Relaxed surfaces of TlS4Dy6 (C2/m)

Miller indices refer to the conventional cell with roughly a = 6.9 Å, b = 11.9 Å, c = 6.8 Å, beta = 109.5°. A slab's termination, or an adsorbate's site, needn't be the most stable one. Unless it was free, the lattice is the bulk crystal's, which may come from another functional.

A (131) slab with N added as an adsorbate (18 Dy, 1 N, 12 S and 3 Tl atoms), relaxed in RPBE with the first 22 atoms held:
34
Lattice="9.0346 0 0 3.487 10.5847 0 0 0 21.3313" pbc="T T F"
Tl 8.157 6.136 6.109
S 2.709 7.938 6.428
S 0.946 2.617 6.499
S 4.566 4.315 6.49
S 6.331 9.712 6.469
Dy 3.733 10.514 6.548
Dy 9.084 8.953 6.691
Dy 7.21 3.342 6.756
Dy 1.949 5.239 6.787
Dy 5.298 7.019 6.76
Dy 3.532 1.808 6.858
S 8.994 8.794 9.332
Tl 0 0 9.416
Dy 9.929 2.868 9.441
S 7.145 3.551 9.413
Dy 4.466 4.402 9.408
Dy 8.055 6.183 9.423
S 5.377 7.034 9.418
Dy 2.592 7.717 9.391
Dy 6.347 9.66 9.359
Dy 6.175 0.925 9.472
S 3.527 1.791 9.499
N 6.512 9.578 11.877
Dy 5.422 7.519 12.031
Dy 8.74 8.857 11.963
Dy 3.335 1.289 12.084
Dy 7.216 3.576 12.068
Dy 10.557 5.367 12.069
Dy 8.698 0.065 12.256
S 7.92 6.275 12.345
S 6.125 0.887 12.364
S 9.802 2.605 12.435
S 11.58 7.985 12.362
Tl 4.339 4.424 12.669

A (131) slab (18 Dy, 12 S and 3 Tl atoms), relaxed in RPBE with the first 22 atoms held:
33
Lattice="9.0346 0 0 3.487 10.5847 0 0 0 21.3313" pbc="T T F"
Tl 8.157 6.136 6.109
S 2.709 7.938 6.428
S 0.946 2.617 6.499
S 4.566 4.315 6.49
S 6.331 9.712 6.469
Dy 3.733 10.514 6.548
Dy 9.084 8.953 6.691
Dy 7.21 3.342 6.756
Dy 1.949 5.239 6.787
Dy 5.298 7.019 6.76
Dy 3.532 1.808 6.858
S 8.994 8.794 9.332
Tl 0 0 9.416
Dy 9.929 2.868 9.441
S 7.145 3.551 9.413
Dy 4.466 4.402 9.408
Dy 8.055 6.183 9.423
S 5.377 7.034 9.418
Dy 2.592 7.717 9.391
Dy 6.347 9.66 9.359
Dy 6.175 0.925 9.472
S 3.527 1.791 9.499
Dy 8.986 8.776 11.975
Dy 3.438 1.629 12.138
Dy 7.223 3.564 12.071
Dy 10.565 5.348 12.053
Dy 5.313 7.247 12.076
Dy 8.788 0.07 12.286
S 7.953 6.268 12.346
S 11.573 7.97 12.336
S 6.191 0.874 12.364
S 9.811 2.647 12.409
Tl 4.36 4.451 12.721
